Relaxed crystal structures

Rb2Pb4O7 (P-1), relaxed in r2SCAN:
{"group": "P-1", "cell": {"a": 6.685, "b": 7.394, "c": 10.449, "alpha": 101.64, "beta": 99.2, "gamma": 90}, "sites": [["Rb", "2i", 0.0764, 0.3309, 0.3148], ["Rb", "2i", 0.4186, 0.6686, 0.685], ["Pb", "2i", 0.0923, 0.8512, 0.3755], ["Pb", "2i", 0.2424, 0.1078, 0.9677], ["Pb", "2i", 0.2658, 0.6621, 0.0634], ["Pb", "2i", 0.4043, 0.1493, 0.6237], ["O", "2i", 0.0462, 0.8462, 0.1668], ["O", "2i", 0.1497, 0.9375, 0.5964], ["O", "2i", 0.1542, 0.3365, 0.6199], ["O", "2i", 0.2279, 0.8114, 0.9042], ["O", "2i", 0.3411, 0.6614, 0.3663], ["O", "2i", 0.3517, 0.0627, 0.4044], ["O", "2i", 0.4622, 0.1555, 0.8328]]}

Tl4As2O7 (P-3m1), relaxed in r2SCAN:
{"group": "P-3m1", "cell": {"a": 5.958, "c": 7.637}, "sites": [["Tl", "2d", "1/3", "2/3", 0.0697], ["Tl", "2d", "1/3", "2/3", 0.5799], ["As", "2c", 0, 0, 0.2319], ["O", "1a", 0, 0, 0], ["O", "6i", 0.1564, 0.8436, 0.29]]}

Tl4Nb2O7 (P-3m1), relaxed in r2SCAN:
{"group": "P-3m1", "cell": {"a": 6.195, "c": 8.005}, "sites": [["Tl", "2d", "1/3", "2/3", 0.1057], ["Tl", "2d", "1/3", "2/3", 0.5642], ["Nb", "2c", 0, 0, 0.241], ["O", "1a", 0, 0, 0], ["O", "6i", 0.1619, 0.8381, 0.3123]]}

Rb2Sb4O7 (P-1), relaxed in r2SCAN:
{"group": "P-1", "cell": {"a": 6.41, "b": 7.317, "c": 11.851, "alpha": 111.63, "beta": 82.47, "gamma": 90.05}, "sites": [["Rb", "2i", 0.1656, 0.2967, 0.3364], ["Rb", "2i", 0.3349, 0.7121, 0.6637], ["Sb", "2i", 0.1549, 0.8303, 0.3867], ["Sb", "2i", 0.2594, 0.1081, 0.9634], ["Sb", "2i", 0.2256, 0.7612, 0.1001], ["Sb", "2i", 0.3435, 0.1874, 0.6216], ["O", "2i", -0.0398, 0.9399, 0.1495], ["O", "2i", 0.0962, 0.9395, 0.5703], ["O", "2i", 0.0896, 0.3565, 0.6088], ["O", "2i", 0.2634, 0.8319, 0.9452], ["O", "2i", 0.3922, 0.6493, 0.4005], ["O", "2i", 0.3778, 0.0638, 0.4376], ["O", "2i", 0.5335, 0.0589, 0.8502]]}

In4Nb2O7 (P-3m1), relaxed in r2SCAN:
{"group": "P-3m1", "cell": {"a": 5.92, "c": 9.432}, "sites": [["In", "2d", "1/3", "2/3", 0.0829], ["In", "2d", "1/3", "2/3", 0.4377], ["Nb", "2c", 0, 0, 0.2029], ["O", "1a", 0, 0, 0], ["O", "6i", 0.171, 0.829, 0.2592]]}

Pb4Al2O7 (P-3m1), relaxed in r2SCAN:
{"group": "P-3m1", "cell": {"a": 5.725, "c": 7.274}, "sites": [["Pb", "2d", "1/3", "2/3", 0.1125], ["Pb", "2d", "1/3", "2/3", 0.5682], ["Al", "2c", 0, 0, 0.2398], ["O", "1a", 0, 0, 0], ["O", "6i", 0.1693, 0.8307, 0.3182]]}

Al2Sn4O7 (P-3m1), relaxed in r2SCAN:
{"group": "P-3m1", "cell": {"a": 5.553, "c": 9.258}, "sites": [["Sn", "2d", "1/3", "2/3", 0.0827], ["Sn", "2d", "1/3", "2/3", 0.4001], ["Al", "2c", 0, 0, 0.1874], ["O", "1a", 0, 0, 0], ["O", "6i", 0.1748, 0.8252, 0.2442]]}
